Relaxed surfaces of Y2Ga3GeCd (P-3m1)

Miller indices refer to the conventional cell with roughly a = 4.3 Å, c = 19.3 Å. A slab's termination, or an adsorbate's site, needn't be the most stable one. Unless it was free, the lattice is the bulk crystal's, which may come from another functional.

A (01-15) slab (6 Cd, 18 Ga, 6 Ge and 12 Y atoms), relaxed in RPBE with the first 14 atoms held:
42
Lattice="4.3665 0 0 -2.1832 26.96 0 0 0 21.8875" pbc="T T F"
Ga 0 17.387 10.346
Ge 2.183 1.016 10.538
Ga 2.183 22.59 10.532
Cd 0 2.61 10.738
Ga 2.183 11.6 10.735
Y 2.183 26.036 10.678
Y 0 20.437 10.882
Y 2.183 14.919 11.006
Cd 0 5.786 11.15
Y 0 9.319 11.21
Ga 0 23.756 11.153
Ge 2.183 7.38 11.35
Ga 0 12.766 11.356
Ga 2.183 17.969 11.542
Ga 0 19.588 7.828
Ga 2.183 14.27 7.859
Ge 2.183 24.8 7.871
Ga 0 8.881 8.082
Y 0 22.998 8.112
Y 2.183 17.649 8.265
Cd 0 26.336 8.303
Ge 0 4.796 8.447
Y 0 12.269 8.365
Y 2.183 6.735 8.547
Ga 2.183 10.145 8.466
Ga 2.183 20.774 8.617
Cd 2.183 3.279 8.735
Ga 0 15.343 8.738
Ga 2.183 20.013 13.15
Cd 2.183 5.117 13.152
Y 2.183 1.661 13.341
Ga 0 14.582 13.27
Ge 0 3.599 13.44
Ga 0 25.21 13.421
Y 2.183 23.086 13.523
Cd 2.183 9.02 13.585
Y 0 17.707 13.623
Y 2.183 12.358 13.776
Ga 2.183 26.474 13.806
Ge 0 10.556 14.017
Ga 0 21.085 14.029
Ga 2.183 15.767 14.06

A (01-15) slab (6 Cd, 18 Ga, 6 Ge and 12 Y atoms), relaxed in RPBE with the first 21 atoms held:
42
Lattice="4.3665 0 0 -2.1832 26.96 0 0 0 21.8875" pbc="T T F"
Ga 2.183 14.27 6.609
Ga 0 19.588 6.578
Ge 2.183 24.8 6.621
Ga 0 8.881 6.832
Y 0 22.998 6.862
Y 2.183 17.649 7.015
Y 0 12.269 7.115
Cd 0 26.336 7.053
Ge 0 4.796 7.197
Ga 2.183 10.145 7.216
Y 2.183 6.735 7.297
Ga 2.183 20.774 7.367
Cd 2.183 3.279 7.485
Ga 0 15.343 7.488
Ga 0 17.387 9.096
Ge 2.183 1.016 9.288
Ga 2.183 22.59 9.282
Y 2.183 26.036 9.428
Cd 0 2.61 9.488
Ga 2.183 11.6 9.485
Y 0 20.437 9.632
Y 2.183 14.926 9.674
Cd 0 5.819 9.802
Y 0 9.376 9.843
Ga 0 23.785 10.031
Ge 2.183 7.428 10.317
Ga 2.183 18.021 10.311
Ga 0 12.65 10.391
Ga 0 14.823 11.846
Cd 2.183 5.143 11.914
Ga 2.183 20.105 11.882
Y 2.183 1.704 12.084
Ge 0 3.625 12.173
Cd 2.183 9.316 12.26
Y 2.183 23.162 12.3
Ga 0 25.279 12.27
Y 0 17.85 12.4
Y 2.183 12.632 12.608
Ga 2.183 26.545 12.558
Ge 0 10.828 12.712
Ga 2.183 15.919 12.742
Ga 0 21.169 12.772

A (01-15) slab with O added as an adsorbate (12 Cd, 36 Ga, 12 Ge, 1 O and 24 Y atoms), relaxed in RPBE with the first 42 atoms held:
85
Lattice="8.733 0 0 -2.1832 26.96 0 0 0 21.8875" pbc="T T F"
Ga 2.183 14.27 6.609
Ga 6.55 14.27 6.609
Ga 0 19.588 6.578
Ga 4.366 19.588 6.578
Ge 2.183 24.8 6.621
Ge 6.55 24.8 6.621
Ga 0 8.881 6.832
Ga 4.366 8.881 6.832
Y 0 22.998 6.862
Y 4.366 22.998 6.862
Y 2.183 17.649 7.015
Y 6.55 17.649 7.015
Y 0 12.269 7.115
Y 4.366 12.269 7.115
Cd 0 26.336 7.053
Cd 4.366 26.336 7.053
Ge 0 4.796 7.197
Ge 4.366 4.796 7.197
Ga 2.183 10.145 7.216
Ga 6.55 10.145 7.216
Y 2.183 6.735 7.297
Y 6.55 6.735 7.297
Ga 2.183 20.774 7.367
Ga 6.55 20.774 7.367
Cd 2.183 3.279 7.485
Cd 6.55 3.279 7.485
Ga 0 15.343 7.488
Ga 4.366 15.343 7.488
Ga 0 17.387 9.096
Ga 4.366 17.387 9.096
Ge 2.183 1.016 9.288
Ge 6.55 1.016 9.288
Ga 2.183 22.59 9.282
Ga 6.55 22.59 9.282
Y 2.183 26.036 9.428
Y 6.55 26.036 9.428
Cd 0 2.61 9.488
Cd 4.366 2.61 9.488
Ga 2.183 11.6 9.485
Ga 6.55 11.6 9.485
Y 0 20.437 9.632
Y 4.366 20.437 9.632
Y 6.549 14.908 9.665
Y 2.183 14.98 9.739
Cd 0 5.825 9.791
Cd 4.363 5.823 9.792
Y -0.005 9.394 9.832
Y 4.368 9.394 9.832
Ga -0.002 23.805 10.026
Ga 4.368 23.808 10.023
Ga 2.184 18.102 10.173
Ge 2.182 7.431 10.307
Ge 6.548 7.427 10.303
Ga 0.004 12.657 10.407
Ga 4.362 12.655 10.408
Ga 6.55 17.954 10.44
Ga 2.182 20.241 11.691
Ga 0.038 14.835 11.848
Ga 4.326 14.835 11.849
Ga 6.55 20.113 11.841
Cd 6.549 5.149 11.898
Cd 2.179 5.151 11.905
Y 2.186 1.707 12.086
Y 6.546 1.708 12.085
Ge -0.002 3.626 12.169
Ge 4.363 3.633 12.171
Cd 2.182 9.335 12.237
Cd 6.548 9.32 12.237
Y 2.186 23.197 12.3
Y 6.545 23.157 12.302
Ga -0.011 25.297 12.258
Ga 4.375 25.301 12.257
Y 0.373 17.733 12.501
Y 3.989 17.733 12.504
Y 6.549 12.676 12.624
Ga 2.18 26.564 12.597
Ga 6.549 26.582 12.609
Ge -0.019 10.831 12.684
Ge 4.383 10.831 12.687
Y 2.182 12.622 12.668
Ga 6.548 16.046 12.664
Ga 0.008 21.206 12.745
Ga 4.361 21.196 12.747
O 2.181 17.239 13.621
Ga 2.181 15.269 13.741

A (01-15) slab with O added as an adsorbate (12 Cd, 36 Ga, 12 Ge, 1 O and 24 Y atoms), relaxed in RPBE with the first 42 atoms held:
85
Lattice="8.733 0 0 -2.1832 26.96 0 0 0 21.8875" pbc="T T F"
Ga 2.183 14.27 6.609
Ga 6.55 14.27 6.609
Ga 0 19.588 6.578
Ga 4.366 19.588 6.578
Ge 2.183 24.8 6.621
Ge 6.55 24.8 6.621
Ga 0 8.881 6.832
Ga 4.366 8.881 6.832
Y 0 22.998 6.862
Y 4.366 22.998 6.862
Y 2.183 17.649 7.015
Y 6.55 17.649 7.015
Y 0 12.269 7.115
Y 4.366 12.269 7.115
Cd 0 26.336 7.053
Cd 4.366 26.336 7.053
Ge 0 4.796 7.197
Ge 4.366 4.796 7.197
Ga 2.183 10.145 7.216
Ga 6.55 10.145 7.216
Y 2.183 6.735 7.297
Y 6.55 6.735 7.297
Ga 2.183 20.774 7.367
Ga 6.55 20.774 7.367
Cd 2.183 3.279 7.485
Cd 6.55 3.279 7.485
Ga 0 15.343 7.488
Ga 4.366 15.343 7.488
Ga 0 17.387 9.096
Ga 4.366 17.387 9.096
Ge 2.183 1.016 9.288
Ge 6.55 1.016 9.288
Ga 2.183 22.59 9.282
Ga 6.55 22.59 9.282
Y 2.183 26.036 9.428
Y 6.55 26.036 9.428
Cd 0 2.61 9.488
Cd 4.366 2.61 9.488
Ga 2.183 11.6 9.485
Ga 6.55 11.6 9.485
Y 0 20.437 9.632
Y 4.366 20.437 9.632
Y 6.548 14.934 9.679
Y 2.183 14.963 9.702
Cd 0.001 5.816 9.791
Cd 4.364 5.818 9.791
Y 0.004 9.395 9.842
Y 4.36 9.395 9.843
Ga 0.001 23.782 10.05
Ga 4.364 23.784 10.047
Ga 2.183 18.236 10.081
Ge 2.182 7.431 10.289
Ge 6.549 7.44 10.275
Ga -0.01 12.641 10.398
Ga 4.376 12.639 10.398
Ga 6.55 17.977 10.462
Ga -0.011 14.838 11.847
Ga 4.376 14.836 11.85
Ga 6.549 20.199 11.818
Cd 2.183 5.191 11.923
Cd 6.546 5.194 11.906
Ga 2.182 20.295 11.883
Y 2.181 1.762 12.08
Y 6.551 1.762 12.081
Ge -0.003 3.678 12.153
Ge 4.365 3.67 12.155
Cd 6.55 9.287 12.245
Ga 0.002 25.395 12.227
Ga 4.362 25.395 12.227
Cd 2.183 9.278 12.265
Y 2.181 23.299 12.254
Y 6.551 23.307 12.285
Y 0.379 17.9 12.544
Y 3.987 17.9 12.543
Y 2.184 12.536 12.574
Y 6.549 12.644 12.614
Ga 6.549 26.643 12.623
Ge -0.025 10.792 12.703
Ge 4.392 10.79 12.704
Ga 6.549 16.099 12.723
Ga -0.026 21.404 12.664
Ga 4.394 21.406 12.663
Ga 2.181 26.658 12.651
Ga 2.182 15.51 12.999
O 2.184 18.758 13.307

A (01-15) slab (12 Cd, 36 Ga, 12 Ge and 24 Y atoms), relaxed in RPBE with the first 42 atoms held:
84
Lattice="8.733 0 0 -2.1832 26.96 0 0 0 21.8875" pbc="T T F"
Ga 2.183 14.27 6.609
Ga 6.55 14.27 6.609
Ga 0 19.588 6.578
Ga 4.366 19.588 6.578
Ge 2.183 24.8 6.621
Ge 6.55 24.8 6.621
Ga 0 8.881 6.832
Ga 4.366 8.881 6.832
Y 0 22.998 6.862
Y 4.366 22.998 6.862
Y 2.183 17.649 7.015
Y 6.55 17.649 7.015
Y 0 12.269 7.115
Y 4.366 12.269 7.115
Cd 0 26.336 7.053
Cd 4.366 26.336 7.053
Ge 0 4.796 7.197
Ge 4.366 4.796 7.197
Ga 2.183 10.145 7.216
Ga 6.55 10.145 7.216
Y 2.183 6.735 7.297
Y 6.55 6.735 7.297
Ga 2.183 20.774 7.367
Ga 6.55 20.774 7.367
Cd 2.183 3.279 7.485
Cd 6.55 3.279 7.485
Ga 0 15.343 7.488
Ga 4.366 15.343 7.488
Ga 0 17.387 9.096
Ga 4.366 17.387 9.096
Ge 2.183 1.016 9.288
Ge 6.55 1.016 9.288
Ga 2.183 22.59 9.282
Ga 6.55 22.59 9.282
Y 2.183 26.036 9.428
Y 6.55 26.036 9.428
Cd 0 2.61 9.488
Cd 4.366 2.61 9.488
Ga 2.183 11.6 9.485
Ga 6.55 11.6 9.485
Y 0 20.437 9.632
Y 4.366 20.437 9.632
Y 2.182 14.928 9.679
Y 6.549 14.927 9.678
Cd -0.001 5.828 9.794
Cd 4.365 5.828 9.794
Y -0.002 9.39 9.845
Y 4.366 9.39 9.843
Ga -0.001 23.788 10.038
Ga 4.366 23.788 10.037
Ge 2.182 7.434 10.308
Ge 6.548 7.435 10.308
Ga 6.55 18.039 10.307
Ga 2.183 18.06 10.29
Ga -0.001 12.657 10.399
Ga 4.367 12.654 10.405
Cd 2.181 5.154 11.91
Cd 6.548 5.154 11.909
Ga -0.004 14.83 11.86
Ga 4.367 14.831 11.86
Ga 2.183 20.107 11.904
Ga 6.549 20.125 11.873
Y 2.182 1.713 12.081
Y 6.55 1.713 12.081
Ge -0.002 3.634 12.167
Ge 4.365 3.634 12.166
Cd 2.185 9.329 12.247
Cd 6.547 9.329 12.25
Ga 4.364 25.317 12.245
Y 2.183 23.203 12.294
Y 6.549 23.203 12.297
Ga -0.001 25.315 12.25
Y 0.003 17.873 12.401
Y 4.361 17.873 12.402
Y 2.181 12.648 12.618
Y 6.551 12.649 12.614
Ga 2.181 26.584 12.623
Ga 6.548 26.583 12.617
Ge -0.001 10.834 12.709
Ge 4.367 10.839 12.713
Ga 2.181 15.95 12.726
Ga 6.548 15.957 12.736
Ga 0.001 21.226 12.737
Ga 4.367 21.224 12.738
